Crystal record: AuAlSnSe4 (I-4)

This crystal was derived from AgAlSiSe4 (I-4; itself a constructed crystal) by replacing Ag by Au, then replacing Si by Sn.

We optimised the atoms and lattice with plane-wave HSE06 in our DFT code, keeping the symmetry. We then ran RPA@r2SCAN (VASP) on the result. For comparison we relaxed it with r2SCAN (our DFT code).

Computing times, on virtual CPUs of a shared Intel Xeon server
Method | k-points | One run
HSE06 (our DFT code) | 3×3×3 | 1.9 min on 1 CPU
r2SCAN (our DFT code) | 6×6×6 | 2.3 min on 1 CPU
TASK (VASP) | 6×6×6 | not given
MS2 (VASP) | 6×6×6 | not given
HISS (our DFT code) | 3×3×3 | 2.4 min on 1 CPU
RPA@r2SCAN (VASP) | n/a | not given
One run is the wall time to compute the 7-atom cell from scratch, at fixed geometry with those k-points, plus any analysis of its bands, orbitals and charges, which differs between methods. Semilocal runs correct the energies, forces and stresses of HSE06 (our DFT code) and HISS (our DFT code) for a coarse k-mesh, and a single run's time leaves them out. The RPA's time for a cell covers about twenty starts of its program, on the primitive cell and several k-meshes, which count as one run.

The RPA's numerical error is about 5 meV per atom in a crystal with a clear gap and 15 in one without, or at times three times that, so it doesn't resolve smaller differences. The HSE06 k-mesh is coarse, which can put its gap about 0.05 eV off.

Band gap (eV): HSE06 gives 1.51, r2SCAN gives 0.96
Formation energy (eV/atom): HSE06 gives −0.523, r2SCAN gives −0.515, RPA@r2SCAN gives −0.524
Volume per atom (Å³): HSE06 gives 27.03, r2SCAN gives 26.90
Bulk modulus (GPa): HSE06 gives 33, r2SCAN gives 35
Harmonic-mean electron mass (m_e): HSE06 gives 0.161, r2SCAN gives 0.143

In HSE06 the gap is direct. Local-orbital PBEsol in the program CP2K disagrees on the band gap, giving 0.36 eV. LDA in the program VASP disagrees on the band gap, giving 0.42 eV.

At 0 K, PBEsol in our DFT code finds no imaginary vibration at the zone centre.

data_AuAlSnSe4
_symmetry_space_group_name_H-M 'I-4'
_symmetry_Int_Tables_number 82
_cell_length_a 5.897
_cell_length_b 5.897
_cell_length_c 10.884
_cell_angle_alpha 90
_cell_angle_beta 90
_cell_angle_gamma 90
loop_
_atom_site_label
_atom_site_fract_x
_atom_site_fract_y
_atom_site_fract_z
Al1 0.5 0 0.25
Sn1 0 0 0.5
Se1 0.2437 0.2463 0.359
Au1 0 0 0